Relaxed structures: FrAt

One point defect at a time was put into FrAt: At vacancy; Fr vacancy; Fr interstitial. The perfect cell has 32 atoms. Its lattice was held, and the atoms relaxed.

FrAt (Pm-3m), relaxed in r2SCAN (VASP):
{"group": "Pm-3m", "cell": {"a": 4.791}, "sites": [["At", "1b", 0.5, 0.5, 0.5], ["Fr", "1a", 0, 0, 0]]}

FrAt (Pm-3m), relaxed in PBEsol (VASP):
{"group": "Pm-3m", "cell": {"a": 4.672}, "sites": [["At", "1b", 0.5, 0.5, 0.5], ["Fr", "1a", 0, 0, 0]]}

A neutral At vacancy in FrAt (Pm-3m), 32-atom cell, spin-polarized, relaxed in r2SCAN (VASP):
{"group": "Fm-3m", "cell": {"a": 19.164}, "sites": [["At", "4b", 0, 0, 0.5], ["At", "8c", 0.25, 0.25, 0.25], ["At", "24d", 0, 0.25, 0.25], ["At", "24e", 0, 0, 0.2481], ["Fr", "32f", 0.1249, 0.1249, 0.3751], ["Fr", "32f", 0.1258, 0.1258, 0.1258]]}

A neutral At vacancy in FrAt (Pm-3m), 32-atom cell, spin-polarized, relaxed in PBEsol (VASP):
{"group": "Fm-3m", "cell": {"a": 18.69}, "sites": [["At", "4b", 0, 0, 0.5], ["At", "8c", 0.25, 0.25, 0.25], ["At", "24d", 0, 0.25, 0.25], ["At", "24e", 0, 0, 0.2478], ["Fr", "32f", 0.1249, 0.1249, 0.3751], ["Fr", "32f", 0.1259, 0.1259, 0.1259]]}

A neutral Fr vacancy in FrAt (Pm-3m), 32-atom cell, relaxed in r2SCAN (VASP):
{"group": "Fm-3m", "cell": {"a": 19.164}, "sites": [["At", "32f", 0.124, 0.124, 0.376], ["At", "32f", 0.1281, 0.1281, 0.1281], ["Fr", "4b", 0, 0, 0.5], ["Fr", "8c", 0.25, 0.25, 0.25], ["Fr", "24d", 0, 0.25, 0.25], ["Fr", "24e", 0, 0, 0.2403]]}

A neutral Fr vacancy in FrAt (Pm-3m), 32-atom cell, relaxed in PBEsol (VASP):
{"group": "Fm-3m", "cell": {"a": 18.69}, "sites": [["At", "32f", 0.124, 0.124, 0.376], ["At", "32f", 0.1279, 0.1279, 0.1279], ["Fr", "4b", 0, 0, 0.5], ["Fr", "8c", 0.25, 0.25, 0.25], ["Fr", "24d", 0, 0.25, 0.25], ["Fr", "24e", 0, 0, 0.2407]]}

A neutral Fr interstitial in FrAt (Pm-3m), 32-atom cell, spin-polarized, relaxed in r2SCAN (VASP):
{"group": "Fmm2", "cell": {"a": 19.164, "b": 19.164, "c": 19.164}, "sites": [["At", "8d", 0.1191, 0, 0.4971], ["At", "8d", 0.1192, 0, 0.2431], ["At", "8d", 0.1286, 0, 0.7462], ["At", "8d", 0.1552, 0, 0.9766], ["At", "16e", 0.1243, 0.25, 0.0018], ["At", "16e", 0.132, 0.2355, 0.7579], ["Fr", "4a", 0, 0, 0.079], ["Fr", "8c", 0, 0.113, 0.6253], ["Fr", "8c", 0, 0.1213, 0.8752], ["Fr", "8c", 0, 0.1278, 0.3777], ["Fr", "8c", 0, 0.178, 0.1487], ["Fr", "16e", 0.2363, 0.1269, 0.3701], ["Fr", "16e", 0.2497, 0.1243, 0.6211]]}

A neutral Fr interstitial in FrAt (Pm-3m), 32-atom cell, spin-polarized, relaxed in PBEsol (VASP):
{"group": "Fmm2", "cell": {"a": 18.69, "b": 18.69, "c": 18.69}, "sites": [["At", "8d", 0.1181, 0, 0.2433], ["At", "8d", 0.1193, 0, 0.4975], ["At", "8d", 0.1291, 0, 0.7473], ["At", "8d", 0.1565, 0, 0.9764], ["At", "16e", 0.1242, 0.2494, 0.0015], ["At", "16e", 0.1321, 0.2346, 0.7577], ["Fr", "4a", 0, 0, 0.0774], ["Fr", "8c", 0, 0.1133, 0.6255], ["Fr", "8c", 0, 0.1208, 0.8753], ["Fr", "8c", 0, 0.128, 0.3777], ["Fr", "8c", 0, 0.1772, 0.149], ["Fr", "16e", 0.235, 0.1271, 0.3699], ["Fr", "16e", 0.2498, 0.1243, 0.6212]]}
